Relaxed structures from a DFT study of C on O's site next to interstitial H in ZrO2 (P21/c); at a 3-fold site of O

They can include metastable forms, forms that only their symmetry keeps from distorting, and reference structures, such as a clean host or a free molecule. Many lattices were held, and may come from another functional. Learned potentials proposed many of the starting structures, and made any amorphous part.

A supercell with the defect (1 C, 1 H, 47 O and 24 Zr atoms, charge +3), relaxed in r2SCAN:
73
Lattice="-6.0151 5.2249 5.2704 -6.0151 -5.2249 5.2704 3.43 0 10.5114" pbc="T T T"
O -3.439 1.037 3.415
Zr -1.838 -0.223 3.764
Zr -4.691 -2.838 4.145
Zr -4.689 2.452 4.144
O -3.05 -1.644 4.558
O -1 1.261 5.084
O -5.851 -1.295 5.378
O -0.669 -1.306 5.406
O -5.779 3.951 5.448
O -3.903 -3.633 6.006
O -3.759 1.554 6.066
Zr -2.255 -2.413 6.403
Zr -5.304 -4.911 6.741
Zr -5.22 0.084 6.766
Zr 0.137 0.177 6.755
O -3.489 -0.959 7.189
H -4.793 2.881 7.248
C -3.884 2.286 7.317
O -1.397 1.278 7.73
O -6.701 -3.832 7.755
O -6.629 1.32 7.843
O -6.213 -1.311 8.016
O -1.064 -1.348 8.02
O -6.281 3.963 8.051
O -4.06 1.322 8.367
O -4.274 -4.389 8.511
O 0.902 0.974 8.604
O -9.436 0.988 8.657
Zr -2.538 -0.229 8.977
Zr 2.511 -0.228 8.995
Zr -7.797 -0.207 9.065
Zr -5.433 -2.844 9.362
Zr -5.613 2.483 9.486
O -3.831 -1.621 9.75
O -3.907 3.649 9.782
O -9.08 -1.529 10.057
O -1.944 1.283 10.355
O -7.135 1.294 10.452
O -6.536 -1.265 10.599
O -1.48 -1.268 10.649
O -4.684 1.572 11.13
O -4.668 -3.603 11.196
O 0.392 1.656 11.229
Zr -7.96 -2.506 11.548
Zr -3.056 -2.365 11.646
Zr -3.052 2.808 11.599
Zr -5.967 0.245 12.042
Zr -0.832 0.227 12.04
O -4.339 -0.988 12.43
O 0.826 -0.944 12.421
O -4.292 4.195 12.44
O -2.37 -3.883 13.03
O -2.387 1.347 13.015
O -7.558 1.326 13.066
O -7.255 -1.298 13.217
O -1.941 -1.314 13.281
O -1.918 3.895 13.302
O -5.14 1.009 13.841
Zr -3.507 -0.199 14.24
Zr -8.588 -0.156 14.399
Zr -6.391 -2.837 14.651
Zr -6.367 2.4 14.689
O -4.802 -1.586 15.055
O -4.709 3.563 15.077
O -2.867 -3.929 15.652
O -7.935 1.288 15.698
O -2.739 1.291 15.68
O -7.512 -1.279 15.933
O -5.556 1.611 16.526
Zr -4.019 -2.368 16.879
Zr -3.957 2.825 16.926
Zr -6.822 0.225 17.353
O -5.209 -1.011 17.794

A supercell with the defect (1 C, 1 H, 47 O and 24 Zr atoms, charge +3), relaxed in HSE06:
73
Lattice="-6.0151 5.2249 5.2704 -6.0151 -5.2249 5.2704 3.43 0 10.5114" pbc="T T T"
O -3.447 1.026 3.415
Zr -1.843 -0.225 3.76
Zr -4.686 -2.839 4.148
Zr -4.691 2.448 4.143
O -3.046 -1.648 4.561
O -0.998 1.256 5.082
O -5.857 -1.293 5.382
O -0.672 -1.307 5.407
O -5.783 3.955 5.451
O -3.906 -3.63 6.003
O -3.77 1.56 6.077
Zr -2.255 -2.416 6.399
Zr -5.311 -4.9 6.742
Zr -5.22 0.079 6.772
Zr 0.141 0.18 6.757
O -3.486 -0.962 7.193
C -3.878 2.278 7.321
H -4.774 2.894 7.264
O -1.389 1.277 7.728
O -6.694 -3.824 7.752
O -6.621 1.323 7.839
O -1.07 -1.352 8.023
O -6.215 -1.307 8.02
O -6.288 3.963 8.051
O -4.061 1.319 8.364
O -4.274 -4.392 8.508
O 0.9 0.969 8.602
O -9.441 0.981 8.657
Zr -2.537 -0.236 8.974
Zr 2.51 -0.228 8.989
Zr -7.8 -0.209 9.061
Zr -5.432 -2.842 9.369
Zr -5.611 2.488 9.49
O -3.831 -1.623 9.753
O -3.902 3.646 9.784
O -9.068 -1.554 10.036
O -7.128 1.291 10.448
O -1.939 1.279 10.352
O -6.548 -1.267 10.605
O -1.489 -1.268 10.65
O -4.696 1.589 11.14
O -4.673 -3.596 11.195
O 0.389 1.658 11.228
Zr -7.966 -2.515 11.547
Zr -3.058 -2.361 11.644
Zr -3.054 2.809 11.594
Zr -5.966 0.243 12.044
Zr -0.829 0.226 12.043
O -4.333 -0.981 12.429
O 0.828 -0.942 12.423
O -4.284 4.207 12.437
O -2.361 -3.88 13.027
O -2.381 1.346 13.01
O -7.551 1.325 13.062
O -7.268 -1.299 13.217
O -1.948 -1.316 13.283
O -1.922 3.892 13.305
O -5.147 0.996 13.847
Zr -3.509 -0.203 14.237
Zr -8.588 -0.156 14.401
Zr -6.391 -2.842 14.655
Zr -6.361 2.396 14.691
O -4.796 -1.6 15.05
O -4.705 3.559 15.075
O -2.859 -3.929 15.648
O -7.929 1.286 15.693
O -2.735 1.287 15.678
O -7.519 -1.276 15.935
O -5.562 1.623 16.528
Zr -4.024 -2.366 16.872
Zr -3.957 2.827 16.921
Zr -6.819 0.229 17.356
O -5.197 -0.995 17.781

A supercell with the defect (1 C, 1 H, 47 O and 24 Zr atoms, charge +3), relaxed in PBEsol:
73
Lattice="-6.0151 5.2249 5.2704 -6.0151 -5.2249 5.2704 3.43 0 10.5114" pbc="T T T"
O -3.449 1.021 3.42
Zr -1.841 -0.231 3.762
Zr -4.697 -2.848 4.149
Zr -4.698 2.442 4.141
O -3.045 -1.66 4.548
O -0.999 1.254 5.087
O -5.85 -1.291 5.375
O -0.671 -1.304 5.403
O -5.771 3.955 5.447
O -3.911 -3.623 6.015
O -3.757 1.553 6.068
Zr -2.254 -2.407 6.401
Zr -5.314 -4.901 6.747
Zr -5.226 0.091 6.769
Zr 0.133 0.184 6.758
O -3.485 -0.951 7.182
C -3.891 2.272 7.317
H -4.803 2.892 7.254
O -1.403 1.281 7.733
O -6.705 -3.824 7.761
O -6.63 1.324 7.846
O -1.062 -1.352 8.017
O -6.211 -1.312 8.016
O -6.279 3.964 8.05
O -4.057 1.316 8.37
O -4.277 -4.394 8.519
O 0.892 0.958 8.615
O -9.446 0.97 8.671
Zr -2.532 -0.236 8.973
Zr 2.515 -0.234 8.993
Zr -7.792 -0.214 9.063
Zr -5.433 -2.85 9.369
Zr -5.614 2.481 9.489
O -3.823 -1.632 9.743
O -3.9 3.641 9.776
O -9.067 -1.558 10.027
O -1.945 1.279 10.359
O -7.135 1.29 10.453
O -6.536 -1.262 10.6
O -1.477 -1.266 10.645
O -4.693 1.592 11.145
O -4.676 -3.586 11.211
O 0.385 1.671 11.239
Zr -7.959 -2.507 11.541
Zr -3.048 -2.356 11.644
Zr -3.049 2.818 11.597
Zr -0.836 0.235 12.04
Zr -5.971 0.25 12.043
O -4.327 -0.97 12.416
O 0.835 -0.929 12.41
O -4.285 4.212 12.431
O -2.372 -3.88 13.033
O -2.39 1.35 13.017
O -7.559 1.328 13.067
O -7.253 -1.302 13.215
O -1.938 -1.318 13.278
O -1.918 3.891 13.297
O -5.149 0.991 13.856
Zr -3.504 -0.208 14.236
Zr -8.58 -0.163 14.396
Zr -6.395 -2.844 14.653
Zr -6.368 2.394 14.693
O -4.791 -1.606 15.039
O -4.698 3.547 15.067
O -2.873 -3.929 15.653
O -7.936 1.285 15.7
O -2.742 1.289 15.684
O -7.508 -1.276 15.931
O -5.566 1.634 16.541
Zr -4.015 -2.36 16.876
Zr -3.948 2.831 16.926
Zr -6.825 0.234 17.355
O -5.194 -0.984 17.772

A supercell with the defect (1 C, 1 H, 47 O and 24 Zr atoms, charge +3), relaxed in RPBE:
73
Lattice="-6.0151 5.2249 5.2704 -6.0151 -5.2249 5.2704 3.43 0 10.5114" pbc="T T T"
O -3.42 1.06 3.406
Zr -1.837 -0.225 3.765
Zr -4.689 -2.843 4.143
Zr -4.686 2.453 4.141
O -3.065 -1.624 4.57
O -1.001 1.266 5.082
O -5.85 -1.295 5.38
O -0.67 -1.305 5.407
O -5.781 3.949 5.446
O -3.888 -3.651 5.998
O -3.742 1.538 6.058
Zr -2.257 -2.408 6.408
Zr -5.298 -4.913 6.734
Zr -5.222 0.09 6.767
Zr 0.138 0.185 6.751
O -3.501 -0.971 7.199
H -4.794 2.882 7.231
C -3.882 2.286 7.311
O -1.401 1.278 7.732
O -6.702 -3.835 7.752
O -6.637 1.318 7.844
O -6.216 -1.311 8.016
O -1.062 -1.348 8.022
O -6.273 3.963 8.052
O -4.06 1.326 8.372
O -4.266 -4.385 8.504
O -9.419 1.009 8.644
O 0.92 1 8.589
Zr -2.539 -0.233 8.983
Zr 2.508 -0.233 8.998
Zr -7.8 -0.216 9.071
Zr -5.429 -2.851 9.356
Zr -5.62 2.474 9.488
O -3.841 -1.609 9.758
O -3.918 3.658 9.784
O -9.101 -1.497 10.089
O -1.945 1.283 10.356
O -7.142 1.295 10.455
O -6.529 -1.262 10.596
O -1.478 -1.271 10.653
O -4.67 1.549 11.115
O -4.652 -3.621 11.184
O 0.411 1.633 11.215
Zr -7.958 -2.496 11.548
Zr -3.054 2.81 11.6
Zr -3.057 -2.361 11.651
Zr -5.967 0.249 12.04
Zr -0.831 0.232 12.037
O -4.357 -1.011 12.445
O 0.811 -0.965 12.434
O -4.311 4.175 12.448
O -2.371 -3.884 13.027
O -2.387 1.346 13.013
O -7.561 1.324 13.066
O -7.256 -1.297 13.219
O -1.94 -1.311 13.285
O -1.922 3.897 13.303
O -5.121 1.033 13.824
Zr -3.507 -0.202 14.245
Zr -8.59 -0.163 14.4
Zr -6.39 -2.839 14.649
Zr -6.368 2.393 14.686
O -4.822 -1.558 15.073
O -4.729 3.584 15.089
O -2.869 -3.926 15.647
O -7.937 1.288 15.697
O -2.738 1.294 15.676
O -7.51 -1.284 15.938
O -5.535 1.582 16.51
Zr -4.019 -2.364 16.883
Zr -3.958 2.827 16.93
Zr -6.821 0.227 17.35
O -5.235 -1.045 17.821
